Relaxed structures from a DFT study of Mg on Mo's site at the 1/2⟨111⟩ 71° mixed dislocation in Mo (Im-3m)

They can include metastable forms and reference structures, such as a clean host or a free molecule. Learned potentials proposed many of the starting structures, and made any amorphous part.

The defect in the dipole's cell (MgMo608), relaxed in PBEsol with the first 420 atoms held:
609
Lattice="37.2058 0 -0.4518 1.2365 31.0146 0.4354 0 0 8.1315" pbc="T T T"
Mo 36.503 13.11 -0.17
Mo 32.739 15.192 -0.154
Mo 32.927 1.933 -0.083
Mo 28.993 4.07 -0.117
Mo 36.82 4.25 -0.085
Mo 21.181 4.267 -0.144
Mo 25.13 6.333 -0.12
Mo 32.86 6.316 -0.112
Mo 17.371 6.608 -0.111
Mo 28.992 8.49 -0.117
Mo 36.648 8.634 -0.127
Mo 21.357 8.67 -0.1
Mo 32.789 10.741 -0.128
Mo 25.204 10.775 -0.101
Mo 28.992 12.929 -0.115
Mo 21.506 13.174 -0.055
Mo 13.905 9.036 0.001
Mo 17.725 11.089 -0.047
Mo 14.124 13.567 0.037
Mo 17.855 15.637 0.018
Mo 10.41 11.468 0.111
Mo 10.399 15.875 0.106
Mo 6.924 9.01 0.228
Mo 6.688 13.537 0.182
Mo 2.95 15.581 0.2
Mo 3.434 6.584 0.337
Mo 3.089 11.046 0.273
Mo 3.693 2.279 0.429
Mo 7.634 4.643 0.438
Mo 38.205 30.953 0.424
Mo 7.77 0.3 0.521
Mo 15.705 0.194 0.643
Mo 11.747 2.535 0.604
Mo 15.888 4.507 0.737
Mo 11.963 6.821 0.708
Mo 35.222 15.301 0.719
Mo 35.569 2.031 0.842
Mo 31.592 4.093 0.797
Mo 23.794 4.17 0.767
Mo 27.705 6.286 0.785
Mo 35.445 6.386 0.794
Mo 19.969 6.503 0.786
Mo 31.546 8.502 0.784
Mo 23.896 8.584 0.795
Mo 16.336 8.886 0.841
Mo 27.727 10.72 0.792
Mo 35.31 10.815 0.764
Mo 20.198 10.967 0.831
Mo 31.505 12.939 0.774
Mo 23.987 13.062 0.827
Mo 16.582 13.432 0.902
Mo 5.072 28.987 0.946
Mo 9.275 9.206 1.041
Mo 12.848 11.391 0.952
Mo 9.16 13.642 1.036
Mo 12.898 15.846 0.98
Mo 16.654 17.957 0.961
Mo 9.136 18.08 1.014
Mo 5.331 20.204 1.024
Mo 12.914 20.298 0.997
Mo 1.457 22.284 1.022
Mo 9.094 22.517 1.004
Mo 5.196 24.632 0.994
Mo 12.935 24.733 1.003
Mo 1.182 26.657 0.961
Mo 9.049 26.926 0.991
Mo 12.955 29.146 1.013
Mo 5.542 11.198 1.137
Mo 5.418 15.718 1.07
Mo 1.664 17.777 1.082
Mo 6.079 6.699 1.244
Mo 1.978 8.735 1.219
Mo 1.771 13.242 1.159
Mo 2.253 4.361 1.279
Mo 2.436 0.066 1.365
Mo 6.379 2.417 1.367
Mo 36.948 28.74 1.36
Mo 10.411 0.344 1.469
Mo 10.405 4.759 1.465
Mo 37.551 19.973 1.516
Mo 37.207 24.435 1.452
Mo 14.434 2.425 1.569
Mo 37.691 15.438 1.589
Mo 26.396 4.1 1.68
Mo 34.199 4.157 1.712
Mo 18.549 4.379 1.656
Mo 30.28 6.28 1.691
Mo 22.553 6.41 1.687
Mo 14.726 6.717 1.691
Mo 26.442 8.519 1.693
Mo 34.1 8.553 1.686
Mo 18.83 8.77 1.719
Mo 30.258 10.707 1.687
Mo 22.694 10.862 1.719
Mo 26.483 12.975 1.71
Mo 34.012 13.005 1.66
Mo 15.277 11.234 1.798
Mo 19.039 13.299 1.776
Mo 11.562 9.219 1.891
Mo 11.65 13.653 1.893
Mo 7.902 15.827 1.942
Mo 15.384 15.757 1.855
Mo 11.649 18.09 1.903
Mo 15.437 20.244 1.889
Mo 7.852 20.278 1.916
Mo 3.993 22.384 1.915
Mo 11.648 22.529 1.905
Mo 7.78 24.703 1.9
Mo 3.821 26.769 1.873
Mo 11.648 26.949 1.905
Mo 7.714 29.086 1.871
Mo 15.577 29.082 1.937
Mo 7.973 11.368 1.982
Mo 4.231 13.387 2.03
Mo 4.138 17.908 1.959
Mo 0.83 6.478 2.149
Mo 4.482 8.855 2.097
Mo 0.609 10.919 2.105
Mo 1.02 2.149 2.216
Mo 4.919 4.491 2.198
Mo 8.834 6.815 2.218
Mo 35.532 30.827 2.206
Mo 5.109 0.192 2.293
Mo 9.07 2.532 2.331
Mo 13.05 0.301 2.416
Mo 17.114 2.289 2.507
Mo 13.177 4.653 2.495
Mo 36.503 13.11 2.54
Mo 36.41 17.632 2.47
Mo 32.927 1.933 2.628
Mo 28.993 4.07 2.593
Mo 36.82 4.25 2.625
Mo 21.181 4.267 2.567
Mo 25.13 6.333 2.59
Mo 32.86 6.316 2.599
Mo 17.371 6.608 2.6
Mo 28.992 8.49 2.594
Mo 36.648 8.634 2.584
Mo 21.357 8.67 2.61
Mo 32.789 10.741 2.583
Mo 25.204 10.775 2.61
Mo 28.992 12.929 2.596
Mo 32.739 15.192 2.556
Mo 13.905 9.036 2.712
Mo 17.725 11.089 2.663
Mo 21.506 13.174 2.656
Mo 14.124 13.567 2.748
Mo 17.855 15.637 2.729
Mo 2.414 28.87 2.735
Mo 10.41 11.467 2.822
Mo 10.399 15.875 2.816
Mo 6.629 18.014 2.839
Mo 14.158 18.044 2.789
Mo 2.826 20.1 2.846
Mo 10.383 20.311 2.812
Mo 6.541 22.465 2.813
Mo 14.199 22.5 2.805
Mo 2.604 24.541 2.802
Mo 10.36 24.739 2.807
Mo 6.441 26.862 2.786
Mo 14.244 26.919 2.819
Mo 10.339 29.147 2.796
Mo 6.924 9.01 2.939
Mo 6.688 13.537 2.893
Mo 2.95 15.581 2.911
Mo 3.434 6.584 3.047
Mo 3.089 11.046 2.983
Mo 3.693 2.279 3.139
Mo 7.634 4.643 3.148
Mo 38.205 30.953 3.135
Mo 7.77 0.3 3.232
Mo 11.747 2.535 3.315
Mo 15.705 0.194 3.353
Mo 15.888 4.507 3.448
Mo 11.963 6.821 3.419
Mo 35.222 15.301 3.429
Mo 31.592 4.093 3.508
Mo 23.794 4.17 3.477
Mo 27.705 6.286 3.495
Mo 35.445 6.386 3.505
Mo 19.969 6.503 3.497
Mo 31.546 8.502 3.495
Mo 23.896 8.584 3.505
Mo 27.727 10.72 3.502
Mo 35.31 10.815 3.475
Mo 20.198 10.967 3.542
Mo 31.505 12.939 3.485
Mo 23.987 13.062 3.537
Mo 35.569 2.031 3.553
Mo 16.336 8.886 3.552
Mo 16.582 13.432 3.612
Mo 12.848 11.391 3.662
Mo 9.16 13.642 3.746
Mo 12.898 15.846 3.691
Mo 16.654 17.957 3.672
Mo 9.136 18.08 3.725
Mo 5.331 20.204 3.735
Mo 12.914 20.298 3.707
Mo 1.457 22.284 3.732
Mo 9.094 22.517 3.714
Mo 5.196 24.632 3.704
Mo 12.935 24.733 3.714
Mo 1.182 26.657 3.671
Mo 9.049 26.926 3.701
Mo 5.072 28.987 3.657
Mo 12.955 29.146 3.724
Mo 9.274 9.205 3.752
Mo 5.542 11.198 3.848
Mo 5.418 15.718 3.78
Mo 1.664 17.777 3.792
Mo 1.978 8.735 3.929
Mo 1.771 13.242 3.869
Mo 2.253 4.361 3.99
Mo 6.079 6.699 3.954
Mo 2.436 0.066 4.075
Mo 6.379 2.417 4.078
Mo 36.948 28.74 4.071
Mo 10.411 0.344 4.179
Mo 10.405 4.759 4.176
Mo 37.551 19.973 4.227
Mo 37.207 24.435 4.163
Mo 14.434 2.425 4.279
Mo 37.691 15.438 4.299
Mo 26.396 4.1 4.39
Mo 34.199 4.157 4.423
Mo 18.549 4.379 4.367
Mo 30.28 6.28 4.402
Mo 22.553 6.41 4.398
Mo 14.726 6.717 4.402
Mo 26.442 8.519 4.404
Mo 34.1 8.553 4.396
Mo 18.83 8.77 4.429
Mo 30.258 10.707 4.397
Mo 22.694 10.862 4.429
Mo 26.483 12.975 4.42
Mo 34.012 13.005 4.37
Mo 15.277 11.234 4.509
Mo 19.039 13.299 4.487
Mo 11.562 9.219 4.602
Mo 11.65 13.653 4.603
Mo 15.384 15.757 4.565
Mo 11.649 18.09 4.613
Mo 15.437 20.244 4.6
Mo 7.852 20.278 4.627
Mo 3.993 22.384 4.626
Mo 11.648 22.529 4.616
Mo 7.78 24.703 4.61
Mo 3.821 26.769 4.584
Mo 11.648 26.949 4.616
Mo 7.714 29.086 4.581
Mo 15.577 29.082 4.647
Mo 7.973 11.368 4.693
Mo 4.231 13.387 4.741
Mo 7.902 15.827 4.653
Mo 4.138 17.908 4.669
Mo 4.482 8.855 4.808
Mo 0.609 10.919 4.816
Mo 1.02 2.149 4.926
Mo 4.919 4.491 4.909
Mo 0.83 6.478 4.86
Mo 8.834 6.815 4.928
Mo 35.532 30.827 4.917
Mo 5.109 0.192 5.004
Mo 9.07 2.532 5.041
Mo 13.05 0.301 5.126
Mo 17.114 2.289 5.218
Mo 13.177 4.653 5.205
Mo 36.41 17.632 5.18
Mo 32.927 1.933 5.338
Mo 28.993 4.07 5.304
Mo 36.82 4.25 5.336
Mo 21.181 4.267 5.277
Mo 25.13 6.333 5.301
Mo 32.86 6.316 5.309
Mo 17.371 6.608 5.31
Mo 28.992 8.49 5.304
Mo 36.648 8.634 5.294
Mo 21.357 8.67 5.321
Mo 32.788 10.741 5.293
Mo 25.204 10.775 5.32
Mo 28.992 12.929 5.307
Mo 36.503 13.11 5.251
Mo 32.739 15.192 5.267
Mo 13.905 9.036 5.422
Mo 17.725 11.089 5.374
Mo 21.506 13.174 5.366
Mo 17.855 15.637 5.439
Mo 2.414 28.87 5.445
Mo 10.41 11.467 5.532
Mo 14.124 13.567 5.459
Mo 10.399 15.875 5.527
Mo 14.158 18.044 5.5
Mo 10.383 20.311 5.522
Mo 6.541 22.465 5.524
Mo 14.199 22.5 5.516
Mo 2.604 24.541 5.512
Mo 10.36 24.739 5.518
Mo 6.441 26.862 5.497
Mo 14.244 26.919 5.529
Mo 10.339 29.147 5.507
Mo 6.924 9.01 5.649
Mo 6.688 13.537 5.603
Mo 2.95 15.581 5.621
Mo 6.629 18.014 5.55
Mo 2.826 20.1 5.556
Mo 3.089 11.046 5.694
Mo 3.693 2.279 5.85
Mo 3.434 6.584 5.758
Mo 38.205 30.953 5.845
Mo 7.77 0.3 5.942
Mo 7.634 4.642 5.859
Mo 11.747 2.535 6.025
Mo 15.705 0.194 6.064
Mo 11.963 6.821 6.129
Mo 35.222 15.301 6.14
Mo 31.592 4.093 6.218
Mo 23.794 4.17 6.188
Mo 15.888 4.507 6.158
Mo 27.705 6.286 6.206
Mo 35.445 6.386 6.215
Mo 19.969 6.503 6.207
Mo 31.546 8.502 6.205
Mo 23.896 8.584 6.216
Mo 27.727 10.72 6.213
Mo 35.31 10.815 6.185
Mo 31.505 12.939 6.195
Mo 23.987 13.062 6.248
Mo 35.569 2.031 6.263
Mo 16.336 8.886 6.262
Mo 20.198 10.967 6.252
Mo 16.582 13.432 6.323
Mo 12.848 11.39 6.373
Mo 12.898 15.846 6.401
Mo 16.654 17.957 6.382
Mo 9.136 18.08 6.435
Mo 5.331 20.204 6.445
Mo 12.914 20.298 6.418
Mo 1.457 22.284 6.443
Mo 9.094 22.517 6.425
Mo 5.196 24.632 6.415
Mo 12.935 24.733 6.424
Mo 1.182 26.657 6.382
Mo 9.049 26.926 6.412
Mo 5.072 28.987 6.367
Mo 12.955 29.146 6.434
Mo 9.274 9.206 6.463
Mo 9.16 13.642 6.457
Mo 5.418 15.718 6.491
Mo 1.664 17.777 6.503
Mo 1.978 8.735 6.64
Mo 5.542 11.198 6.558
Mo 1.771 13.242 6.58
Mo 2.253 4.361 6.7
Mo 6.079 6.699 6.665
Mo 2.436 0.066 6.786
Mo 6.379 2.417 6.789
Mo 36.948 28.74 6.781
Mo 10.411 0.344 6.89
Mo 10.405 4.758 6.887
Mo 37.551 19.973 6.937
Mo 37.207 24.435 6.873
Mo 14.434 2.425 6.99
Mo 37.691 15.438 7.009
Mo 26.396 4.1 7.101
Mo 34.199 4.157 7.134
Mo 18.549 4.379 7.078
Mo 30.28 6.28 7.113
Mo 22.553 6.41 7.109
Mo 14.726 6.717 7.113
Mo 26.442 8.519 7.115
Mo 34.1 8.553 7.107
Mo 18.83 8.77 7.14
Mo 30.258 10.707 7.108
Mo 22.694 10.862 7.14
Mo 26.483 12.975 7.131
Mo 34.012 13.005 7.081
Mo 15.277 11.234 7.22
Mo 19.039 13.299 7.198
Mo 11.562 9.219 7.313
Mo 11.65 13.653 7.314
Mo 15.384 15.757 7.276
Mo 11.649 18.09 7.324
Mo 15.437 20.244 7.311
Mo 7.852 20.278 7.338
Mo 3.993 22.384 7.337
Mo 11.648 22.529 7.327
Mo 7.78 24.703 7.321
Mo 3.821 26.769 7.295
Mo 11.648 26.949 7.327
Mo 7.714 29.086 7.292
Mo 7.973 11.368 7.404
Mo 7.902 15.827 7.364
Mo 4.138 17.908 7.38
Mo 15.577 29.082 7.358
Mo 4.482 8.855 7.519
Mo 0.609 10.919 7.527
Mo 4.231 13.387 7.452
Mo 1.02 2.149 7.637
Mo 4.919 4.491 7.62
Mo 0.83 6.478 7.571
Mo 8.834 6.815 7.639
Mo 35.532 30.827 7.627
Mo 5.109 0.192 7.715
Mo 13.05 0.301 7.837
Mo 9.07 2.532 7.752
Mo 17.114 2.289 7.929
Mo 13.177 4.653 7.916
Mo 36.41 17.632 7.89
Mo 14.158 18.044 8.211
Mo 10.383 20.311 8.233
Mo 6.541 22.465 8.235
Mo 14.199 22.5 8.227
Mo 2.604 24.541 8.223
Mo 10.36 24.739 8.229
Mo 6.441 26.862 8.208
Mo 14.244 26.919 8.24
Mo 2.414 28.87 8.156
Mo 10.339 29.147 8.218
Mo 6.629 18.014 8.261
Mo 2.826 20.1 8.267
Mo 25.064 1.936 -0.146
Mo 25.256 15.259 -0.069
Mo 21.601 17.718 0.011
Mo 25.358 19.773 -0.02
Mo 21.8 22.239 0.069
Mg 25.969 24.297 0.121
Mo 22.092 26.635 0.137
Mo 26.214 28.591 0.229
Mo 22.274 30.947 0.223
Mo 30.262 26.276 0.331
Mo 30.233 30.679 0.322
Mo 34.266 28.604 0.423
Mo 34.564 24.32 0.546
Mo 35.096 19.822 0.65
Mo 19.779 2.159 0.721
Mo 31.48 17.378 0.749
Mo 31.353 21.819 0.739
Mo 27.685 1.874 0.776
Mo 27.743 15.172 0.806
Mo 27.789 19.623 0.834
Mo 20.319 15.506 0.893
Mo 24.057 17.583 0.883
Mo 24.285 22.102 0.941
Mo 20.44 20.049 0.955
Mo 16.745 22.436 0.994
Mo 20.666 24.513 1.009
Mo 16.848 26.85 1.022
Mo 28.771 24.227 1.127
Mo 24.734 26.548 1.095
Mo 20.867 28.858 1.072
Mo 24.938 30.819 1.149
Mo 28.908 28.493 1.203
Mo 32.874 30.723 1.27
Mo 33.018 26.381 1.354
Mo 18.37 0.067 1.571
Mo 22.429 2.038 1.641
Mo 33.952 17.484 1.605
Mo 33.709 22.011 1.556
Mo 30.302 1.873 1.704
Mo 30.241 15.146 1.681
Mo 26.516 17.447 1.747
Mo 30.226 19.556 1.67
Mo 22.785 15.38 1.768
Mo 19.133 17.843 1.842
Mo 22.913 19.926 1.83
Mo 26.718 22.016 1.766
Mo 19.282 22.349 1.889
Mo 23.289 24.407 1.895
Mo 15.512 24.686 1.909
Mo 19.462 26.75 1.935
Mo 27.469 26.361 2.011
Mo 23.528 28.727 1.997
Mo 27.594 30.717 2.09
Mo 31.581 28.497 2.174
Mo 31.807 24.209 2.282
Mo 35.725 26.528 2.302
Mo 36.156 22.164 2.401
Mo 32.664 19.654 2.513
Mo 25.064 1.935 2.565
Mo 25.256 15.261 2.642
Mo 28.992 17.365 2.603
Mo 29.066 21.792 2.593
Mo 21.598 17.715 2.721
Mo 25.364 19.774 2.694
Mo 17.947 20.157 2.78
Mo 21.803 22.245 2.781
Mo 18.086 24.61 2.813
Mo 25.923 24.317 2.876
Mo 22.089 26.634 2.851
Mo 26.215 28.597 2.947
Mo 18.216 28.979 2.862
Mo 22.272 30.952 2.936
Mo 30.235 30.682 3.034
Mo 30.266 26.278 3.052
Mo 34.266 28.604 3.135
Mo 34.565 24.319 3.257
Mo 19.781 2.155 3.431
Mo 35.096 19.821 3.36
Mo 31.354 21.822 3.449
Mo 27.684 1.878 3.486
Mo 27.742 15.17 3.515
Mo 31.482 17.378 3.459
Mo 27.786 19.628 3.537
Mo 20.319 15.507 3.603
Mo 24.055 17.581 3.59
Mo 24.296 22.12 3.65
Mo 20.44 20.049 3.663
Mo 16.743 22.435 3.703
Mo 20.679 24.513 3.715
Mo 16.846 26.85 3.731
Mo 28.737 24.206 3.806
Mo 24.753 26.516 3.784
Mo 20.867 28.86 3.78
Mo 28.899 28.48 3.905
Mo 24.937 30.82 3.859
Mo 32.878 30.723 3.979
Mo 33.014 26.378 4.063
Mo 18.368 0.067 4.283
Mo 33.952 17.484 4.316
Mo 33.711 22.01 4.267
Mo 30.301 1.873 4.416
Mo 22.429 2.039 4.354
Mo 30.241 15.147 4.392
Mo 30.225 19.554 4.384
Mo 22.784 15.377 4.479
Mo 26.518 17.449 4.459
Mo 22.914 19.926 4.54
Mo 26.73 21.954 4.471
Mo 19.132 17.842 4.553
Mo 19.282 22.35 4.601
Mo 23.264 24.405 4.613
Mo 15.511 24.686 4.62
Mo 19.463 26.749 4.648
Mo 27.485 26.372 4.726
Mo 23.537 28.715 4.713
Mo 27.596 30.714 4.804
Mo 31.579 28.498 4.887
Mo 31.813 24.204 5.001
Mo 35.726 26.528 5.012
Mo 36.157 22.163 5.111
Mo 32.664 19.654 5.224
Mo 25.065 1.935 5.275
Mo 28.993 17.361 5.311
Mo 29.072 21.799 5.3
Mo 25.256 15.261 5.351
Mo 21.599 17.715 5.43
Mo 25.353 19.765 5.397
Mo 17.946 20.157 5.489
Mo 21.804 22.238 5.485
Mo 25.933 24.274 5.472
Mo 18.086 24.61 5.522
Mo 22.095 26.639 5.555
Mo 26.205 28.592 5.649
Mo 18.215 28.978 5.572
Mo 22.274 30.949 5.643
Mo 30.239 30.686 5.742
Mo 30.263 26.263 5.753
Mo 34.265 28.603 5.844
Mo 34.567 24.32 5.965
Mo 19.781 2.156 6.142
Mo 35.096 19.821 6.071
Mo 27.685 1.876 6.198
Mo 27.743 15.171 6.228
Mo 31.481 17.377 6.171
Mo 31.355 21.82 6.162
Mo 20.32 15.508 6.315
Mo 24.056 17.578 6.303
Mo 27.789 19.624 6.254
Mo 20.439 20.048 6.376
Mo 24.299 22.131 6.361
Mo 16.744 22.435 6.415
Mo 20.676 24.513 6.428
Mo 16.847 26.849 6.443
Mo 28.681 24.211 6.519
Mo 24.783 26.466 6.504
Mo 20.866 28.858 6.492
Mo 28.906 28.488 6.617
Mo 24.938 30.82 6.571
Mo 32.877 30.723 6.692
Mo 33.017 26.381 6.774
Mo 18.372 0.066 6.993
Mo 33.952 17.483 7.026
Mo 33.712 22.009 6.977
Mo 30.304 1.877 7.126
Mo 22.429 2.037 7.063
Mo 30.242 15.143 7.103
Mo 30.225 19.557 7.095
Mo 22.784 15.379 7.19
Mo 26.515 17.447 7.168
Mo 22.908 19.916 7.247
Mo 26.726 21.918 7.155
Mo 19.133 17.843 7.263
Mo 19.284 22.349 7.309
Mo 23.239 24.398 7.317
Mo 15.509 24.686 7.331
Mo 27.527 26.409 7.419
Mo 19.465 26.75 7.356
Mo 23.53 28.725 7.413
Mo 27.593 30.713 7.511
Mo 31.58 28.494 7.594
Mo 31.829 24.204 7.708
Mo 35.725 26.528 7.723
Mo 36.157 22.163 7.821
Mo 32.664 19.653 7.934
Mo 28.99 17.366 8.022
Mo 29.058 21.812 8.018
Mo 17.946 20.157 8.201
Mo 18.091 24.609 8.232
Mo 18.214 28.979 8.282
